Relaxed surfaces of Sb2B3N3 (P321)

Miller indices refer to the conventional cell with roughly a = 4.3 Å, c = 8.7 Å. A slab's termination, or an adsorbate's site, needn't be the most stable one. Unless it was free, the lattice is the bulk crystal's, which may come from another functional.

A (0001) slab (6 B, 6 N and 4 Sb atoms), relaxed in r2SCAN+rVV10 with the first 8 atoms held:
16
Lattice="4.304 0 0 -2.152 3.7274 0 0 0 28.382" pbc="T T F"
Sb 0 2.485 10.838
Sb 2.152 1.242 12.384
N 0 0 16.04
B 1.436 0 16.04
B -0.718 1.243 16.04
N 0 2.485 15.998
B 1.434 2.484 16.04
N 2.152 1.242 16.082
N 0 2.485 7.13
N 0 0 7.175
B -0.717 1.243 7.162
N 2.152 1.242 7.173
B 1.434 2.485 7.162
B -0.717 3.727 7.162
Sb 0 2.485 19.698
Sb 2.152 1.242 21.235

A (01-11) slab (12 B, 12 N and 8 Sb atoms), relaxed in r2SCAN+rVV10 with the first 12 atoms held:
32
Lattice="4.304 0 0 -2.152 9.6107 0 0 0 27.7496" pbc="T T F"
N 0 1.889 11.737
B 1.434 1.928 11.722
N 2.152 2.448 12.85
B 3.586 2.409 12.865
Sb 2.152 6.743 13.738
N 0 2.891 14.011
B 1.436 2.891 14.011
Sb 0 8.65 14.284
N 2.152 3.335 15.173
B -0.718 3.373 15.157
N 0 3.893 16.286
B 1.434 3.855 16.301
Sb 0.823 6.839 7.435
B -0.749 8.396 7.999
N 2.137 8.387 7.981
N -0.017 9.479 8.619
B 1.429 9.456 8.659
B 1.423 0.736 9.534
N -0.011 0.798 9.48
Sb 0.414 5.642 10.104
N 2.147 1.419 10.576
B 3.584 1.399 10.587
Sb 2.523 7.365 11.011
Sb 0.326 7.78 16.948
B -0.724 4.356 17.442
N 2.144 4.357 17.454
Sb -1.797 9.34 18.071
B 1.419 4.988 18.536
N -0.003 4.912 18.573
B -0.783 5.737 19.422
N 2.154 5.695 19.54
Sb -1.677 7.557 20.41
